Relaxed structures: P6/mmm YCu5(10-10) on I4/mcm Zr2Ni(101)

4 cells of YCu5(10-10) on 3 of Zr2Ni(101), with [1-21-3] along [010]; the film is strained by +2.0% and −1.7% in the plane and +0.0% along its normal. The learned potential PET-MAD placed the film on the substrate, for up to three pairs of terminations. DFT then relaxed up to 6 Å on each side of the interface, with the rest of the substrate held and the rest of the film rigid, and the same atoms of each slab alone.

The interface (60 Cu, 18 Ni, 12 Y and 36 Zr atoms), relaxed in r2SCAN+rVV10:
126
Lattice="-3.9563 5.0951 0 -7.8646 -10.1902 0 0 0 38.4" pbc="T T F"
Zr -8.469 -5.326 7.563
Zr -7.166 -0.231 7.563
Zr -1.907 -0.231 7.563
Ni -11.154 -4.69 7.881
Ni -5.895 -4.69 7.881
Ni -4.593 0.405 7.881
Zr -5.929 -7.354 8.17
Zr -4.627 -2.259 8.17
Zr -3.324 2.836 8.17
Zr -8.64 -8.035 9.463
Zr -7.337 -2.94 9.463
Zr -6.034 2.156 9.463
Ni -7.338 -5.694 9.793
Ni -6.035 -0.599 9.793
Ni -0.776 -0.599 9.793
Zr -9.931 -4.949 10.134
Zr -4.672 -4.949 10.134
Zr -3.369 0.146 10.134
Zr -5.947 -7.37 11.486
Zr -4.644 -2.275 11.486
Zr -3.342 2.82 11.486
Ni -8.586 -6.664 11.859
Ni -7.283 -1.569 11.859
Ni -2.024 -1.569 11.859
Zr -7.246 -4.294 12.201
Zr -5.943 0.801 12.201
Zr -0.684 0.801 12.201
Zr -4.637 -4.939 13.47
Zr -3.347 0.257 13.527
Zr -9.905 -4.987 13.56
Ni -8.553 -2.635 13.849
Ni -3.307 -2.504 13.851
Ni -1.995 2.57 13.985
Zr -7.22 -7.047 14.226
Zr -5.894 -1.819 14.199
Zr -4.665 3.298 14.221
Zr -7.143 -4.354 15.513
Zr -5.994 0.873 15.528
Zr -0.661 0.832 15.705
Ni -4.592 -3.509 15.829
Ni -9.719 -3.732 15.992
Ni -3.361 1.679 16.029
Zr -8.43 -1.253 16.097
Zr -3.407 -1.018 16.197
Zr -9.808 -6.351 16.495
Zr -5.037 3.243 17.529
Zr -6.854 -7.173 17.588
Zr -5.966 -1.781 17.558
Ni -5.845 -4.632 17.769
Ni -11.117 -4.674 18.135
Ni -4.772 0.707 18.069
Zr -3.549 -3.923 18.233
Zr -8.301 -4.093 18.352
Zr -2.112 1.248 18.397
Cu -8.181 -1.42 19.133
Cu -3.736 -1.332 19.1
Cu -8.31 -6.765 19.532
Cu -3.712 3.414 19.6
Cu -5.962 -2.955 19.994
Cu -5.959 -0.444 20.049
Cu -6.18 -5.434 20.076
Cu -5.852 2.117 20.143
Cu -9.992 -2.8 20.194
Cu -9.926 -5.315 20.309
Cu -1.86 -0.604 20.349
Cu -7.987 -9.201 20.645
Cu -3.899 0.834 20.608
Cu -3.998 -4.249 20.863
Cu -2.05 2.402 20.864
Cu -7.978 -4.095 21.021
Y -3.996 -1.663 22.18
Y -7.898 -1.599 22.218
Cu -5.943 -4.169 22.3
Cu -5.919 0.841 22.276
Y -7.811 -6.684 22.374
Cu -9.988 -4.102 22.361
Cu -2.035 0.707 22.39
Y -4.078 3.461 22.428
Cu -7.937 -4.153 23.735
Cu -3.976 -4.19 23.715
Cu -7.934 -9.271 23.806
Cu -4.011 0.863 23.772
Cu -9.903 -5.48 24.482
Cu -5.959 -5.48 24.482
Cu -9.909 -2.933 24.483
Cu -5.965 -2.933 24.483
Cu -5.971 -0.385 24.482
Cu -2.027 -0.385 24.482
Cu -5.977 2.163 24.483
Cu -2.032 2.162 24.483
Cu -7.926 -6.753 25.209
Cu -7.939 -1.658 25.209
Cu -3.994 -1.657 25.209
Cu -4.006 3.438 25.209
Y -7.927 -9.3 26.614
Cu -9.9 -6.754 26.617
Cu -5.956 -6.754 26.617
Y -7.939 -4.205 26.614
Y -3.995 -4.205 26.614
Cu -5.968 -1.659 26.617
Cu -2.024 -1.659 26.617
Y -4.007 0.89 26.614
Cu -7.928 -6.752 28.028
Cu -7.939 -1.657 28.028
Cu -3.995 -1.657 28.028
Cu -4.007 3.438 28.028
Cu -9.903 -5.49 28.777
Cu -5.959 -5.49 28.777
Cu -9.91 -2.922 28.776
Cu -5.966 -2.922 28.776
Cu -5.971 -0.395 28.777
Cu -2.027 -0.395 28.777
Cu -5.978 2.173 28.776
Cu -2.033 2.173 28.776
Cu -7.922 -9.303 29.474
Cu -7.934 -4.208 29.474
Cu -3.989 -4.208 29.474
Cu -4.001 0.887 29.474
Y -7.927 -6.756 30.816
Y -7.939 -1.661 30.816
Y -3.995 -1.661 30.816
Y -4.007 3.434 30.816
Cu -9.907 -4.198 30.871
Cu -5.962 -4.198 30.871
Cu -5.974 0.897 30.871
Cu -2.03 0.897 30.871

The strained slab of P6/mmm YCu5(10-10) alone (60 Cu and 12 Y atoms), relaxed in r2SCAN+rVV10:
72
Lattice="-3.9563 5.0951 0 -7.8646 -10.1902 0 0 0 25.6" pbc="T T F"
Cu -7.944 -6.76 7.188
Cu -7.956 -1.673 7.19
Cu -4.012 -1.665 7.189
Cu -4.024 3.423 7.189
Cu -9.921 -5.54 7.867
Cu -5.973 -5.54 7.867
Cu -9.928 -2.892 7.867
Cu -5.979 -2.892 7.868
Cu -5.988 -0.445 7.868
Cu -2.041 -0.445 7.868
Cu -5.995 2.203 7.868
Cu -2.047 2.203 7.867
Cu -7.938 -9.311 8.341
Cu -7.95 -4.215 8.328
Cu -4.006 -4.216 8.34
Cu -4.018 0.879 8.33
Y -7.945 -6.762 9.897
Cu -9.919 -4.216 9.91
Cu -5.979 -4.216 9.91
Y -7.957 -1.67 9.898
Y -4.012 -1.667 9.898
Cu -5.988 0.879 9.91
Cu -2.047 0.879 9.91
Y -4.024 3.425 9.898
Cu -7.937 -9.312 11.349
Cu -4.005 -4.217 11.349
Cu -7.949 -4.217 11.353
Cu -4.017 0.878 11.352
Cu -9.918 -5.491 12.051
Cu -5.974 -5.491 12.051
Cu -9.924 -2.943 12.052
Cu -5.98 -2.943 12.052
Cu -5.986 -0.396 12.051
Cu -2.042 -0.396 12.051
Cu -5.992 2.152 12.052
Cu -2.048 2.152 12.052
Cu -7.942 -6.763 12.778
Cu -7.954 -1.668 12.778
Cu -4.009 -1.668 12.778
Cu -4.021 3.427 12.778
Y -7.943 -9.311 14.183
Cu -9.915 -6.764 14.186
Cu -5.971 -6.764 14.186
Y -7.955 -4.216 14.183
Y -4.01 -4.216 14.183
Cu -5.983 -1.669 14.186
Cu -2.039 -1.669 14.186
Y -4.022 0.879 14.183
Cu -7.943 -6.763 15.596
Cu -7.955 -1.668 15.596
Cu -4.011 -1.667 15.596
Cu -4.023 3.428 15.596
Cu -9.919 -5.5 16.346
Cu -5.974 -5.5 16.346
Cu -9.925 -2.933 16.345
Cu -5.981 -2.933 16.345
Cu -5.986 -0.405 16.346
Cu -2.042 -0.405 16.346
Cu -5.993 2.162 16.345
Cu -2.049 2.162 16.345
Cu -7.937 -9.314 17.043
Cu -7.949 -4.219 17.043
Cu -4.005 -4.219 17.043
Cu -4.017 0.876 17.043
Y -7.942 -6.767 18.385
Cu -9.922 -4.209 18.44
Cu -5.977 -4.209 18.44
Y -7.954 -1.672 18.385
Y -4.01 -1.672 18.385
Cu -5.989 0.886 18.44
Cu -2.045 0.886 18.44
Y -4.022 3.423 18.385

The interface (60 Cu, 18 Ni, 12 Y and 36 Zr atoms), relaxed in r2SCAN+rVV10:
126
Lattice="-3.9563 5.0951 0 -7.8646 -10.1902 0 0 0 38.4" pbc="T T F"
Zr -8.469 -5.326 7.237
Zr -7.166 -0.231 7.237
Zr -1.907 -0.231 7.237
Ni -11.154 -4.69 7.555
Ni -5.895 -4.69 7.555
Ni -4.593 0.405 7.555
Zr -5.929 -7.354 7.844
Zr -4.627 -2.259 7.844
Zr -3.324 2.836 7.844
Zr -8.64 -8.035 9.137
Zr -7.337 -2.94 9.137
Zr -6.034 2.156 9.137
Ni -7.338 -5.694 9.467
Ni -6.035 -0.599 9.467
Ni -0.776 -0.599 9.467
Zr -9.931 -4.949 9.808
Zr -4.672 -4.949 9.808
Zr -3.369 0.146 9.808
Zr -5.947 -7.37 11.16
Zr -4.644 -2.275 11.16
Zr -3.342 2.82 11.16
Ni -8.586 -6.664 11.533
Ni -7.283 -1.569 11.533
Ni -2.024 -1.569 11.533
Zr -7.246 -4.294 11.875
Zr -5.943 0.801 11.875
Zr -0.684 0.801 11.875
Zr -4.636 -4.968 13.196
Zr -9.912 -4.903 13.207
Zr -3.336 0.176 13.177
Ni -3.286 -2.576 13.527
Ni -8.555 -2.556 13.588
Ni -2.023 2.581 13.565
Zr -7.253 -6.96 13.89
Zr -5.909 -1.905 13.884
Zr -4.625 3.302 13.919
Zr -7.161 -4.34 15.219
Zr -5.907 0.781 15.181
Zr -0.726 0.883 15.267
Ni -4.494 -3.625 15.58
Ni -9.825 -3.515 15.639
Ni -3.382 1.611 15.554
Zr -3.25 -1.17 15.868
Zr -9.911 -6.192 15.992
Zr -8.402 -1.245 16.02
Zr -7.301 -7.073 17.219
Zr -5.74 -2.016 17.205
Zr -4.781 3.416 17.283
Ni -5.749 -4.766 17.641
Ni -4.713 0.47 17.553
Ni -11.182 -4.438 17.701
Zr -8.314 -3.915 17.823
Zr -2.333 1.442 17.869
Zr -3.188 -3.761 17.952
Cu -4.957 1.779 19.642
Cu -5.279 -3.424 19.719
Cu -8.493 -8.505 19.787
Y -10.699 -5.998 19.843
Y -7.302 -1.096 19.845
Y -3.375 -0.972 19.767
Y -6.941 -5.96 20.114
Cu -9.302 -3.394 20.054
Cu -3.112 -3.528 21.058
Cu -3.002 1.6 21.09
Cu -7.138 -3.447 21.34
Cu -7.042 -8.614 21.629
Cu -5.1 -2.203 21.93
Cu -1.168 0.292 21.922
Cu -5.068 0.381 21.906
Cu -5.073 2.866 21.878
Cu -9.014 -7.32 22.035
Cu -5.088 -4.689 22.018
Cu -8.998 -4.763 22.113
Cu -9.041 -2.161 22.149
Cu -3.12 -0.958 22.649
Cu -11.01 -6.025 22.715
Cu -7.036 -0.885 22.694
Cu -7.047 -6.018 22.876
Y -3.079 -3.461 24.097
Cu -1.161 -0.957 24.118
Cu -5.068 -0.917 24.119
Y -3.137 1.605 24.086
Cu -9.05 -6.057 24.186
Cu -5.032 -5.959 24.191
Y -7.012 -3.444 24.18
Y -7.052 -8.596 24.274
Cu -10.989 -6.022 25.587
Cu -7.044 -6.022 25.587
Cu -7.056 -0.927 25.587
Cu -3.112 -0.927 25.587
Cu -9.015 -7.296 26.314
Cu -9.02 -4.749 26.315
Cu -5.076 -4.749 26.315
Cu -9.027 -2.201 26.314
Cu -5.082 -2.201 26.314
Cu -5.088 0.346 26.315
Cu -1.144 0.346 26.315
Cu -5.094 2.894 26.314
Cu -7.039 -8.567 27.011
Cu -7.051 -3.472 27.011
Cu -3.107 -3.472 27.011
Cu -3.119 1.623 27.011
Cu -9.012 -8.568 28.445
Cu -9.024 -3.473 28.445
Cu -5.079 -3.473 28.445
Cu -5.091 1.622 28.445
Y -10.99 -6.021 28.47
Y -7.046 -6.021 28.47
Y -7.058 -0.926 28.47
Y -3.114 -0.925 28.47
Cu -7.038 -8.568 30.002
Cu -7.051 -3.473 30.002
Cu -3.106 -3.473 30.002
Cu -3.118 1.622 30.002
Cu -9.014 -7.237 30.486
Cu -9.019 -4.804 30.485
Cu -5.075 -4.804 30.485
Cu -9.026 -2.142 30.486
Cu -5.082 -2.142 30.486
Cu -5.087 0.291 30.485
Cu -1.143 0.291 30.485
Cu -5.094 2.953 30.486
Cu -10.988 -6.018 31.201
Cu -7.044 -6.018 31.201
Cu -7.056 -0.923 31.201
Cu -3.111 -0.923 31.201

The strained slab of P6/mmm YCu5(10-10) alone (60 Cu and 12 Y atoms), relaxed in r2SCAN+rVV10:
72
Lattice="-3.9563 5.0951 0 -7.8646 -10.1902 0 0 0 25.6" pbc="T T F"
Cu -9.021 -8.573 7.145
Cu -9.031 -3.471 7.146
Cu -5.088 -3.479 7.146
Cu -5.099 1.621 7.145
Y -11.002 -6.025 7.2
Y -7.055 -6.024 7.2
Y -7.07 -0.93 7.199
Y -3.124 -0.929 7.2
Cu -7.048 -8.571 8.549
Cu -3.115 -3.477 8.55
Cu -7.059 -3.476 8.552
Cu -3.127 1.619 8.55
Cu -9.023 -7.276 9.233
Cu -9.029 -4.768 9.234
Cu -5.084 -4.768 9.237
Cu -9.036 -2.183 9.238
Cu -5.09 -2.181 9.234
Cu -5.096 0.327 9.235
Cu -1.152 0.327 9.236
Cu -5.103 2.913 9.235
Cu -10.997 -6.022 9.989
Cu -7.054 -6.022 9.989
Cu -7.065 -0.928 9.989
Cu -3.121 -0.927 9.989
Y -7.05 -8.57 11.416
Cu -9.025 -6.023 11.407
Cu -5.081 -6.023 11.407
Y -7.062 -3.475 11.417
Y -3.117 -3.475 11.416
Cu -5.093 -0.928 11.407
Cu -1.149 -0.928 11.407
Y -3.129 1.621 11.416
Cu -10.997 -6.023 12.825
Cu -7.053 -6.023 12.825
Cu -7.065 -0.927 12.825
Cu -3.12 -0.928 12.825
Cu -9.023 -7.297 13.553
Cu -9.029 -4.749 13.554
Cu -5.085 -4.749 13.554
Cu -9.035 -2.202 13.553
Cu -5.091 -2.202 13.553
Cu -5.097 0.346 13.554
Cu -1.152 0.346 13.554
Cu -5.103 2.893 13.553
Cu -7.047 -8.568 14.249
Cu -7.059 -3.473 14.249
Cu -3.115 -3.473 14.249
Cu -3.127 1.622 14.249
Cu -9.02 -8.569 15.683
Y -10.999 -6.021 15.708
Y -7.055 -6.021 15.708
Cu -9.032 -3.474 15.683
Cu -5.088 -3.474 15.683
Y -7.067 -0.926 15.708
Y -3.122 -0.926 15.708
Cu -5.1 1.621 15.683
Cu -7.047 -8.569 17.241
Cu -7.059 -3.474 17.241
Cu -3.115 -3.474 17.241
Cu -3.127 1.622 17.241
Cu -9.022 -7.237 17.724
Cu -9.028 -4.805 17.723
Cu -5.083 -4.805 17.723
Cu -9.034 -2.142 17.724
Cu -5.09 -2.142 17.724
Cu -5.095 0.29 17.723
Cu -1.151 0.29 17.723
Cu -5.102 2.953 17.724
Cu -10.997 -6.019 18.439
Cu -7.052 -6.019 18.439
Cu -7.064 -0.924 18.439
Cu -3.12 -0.924 18.439
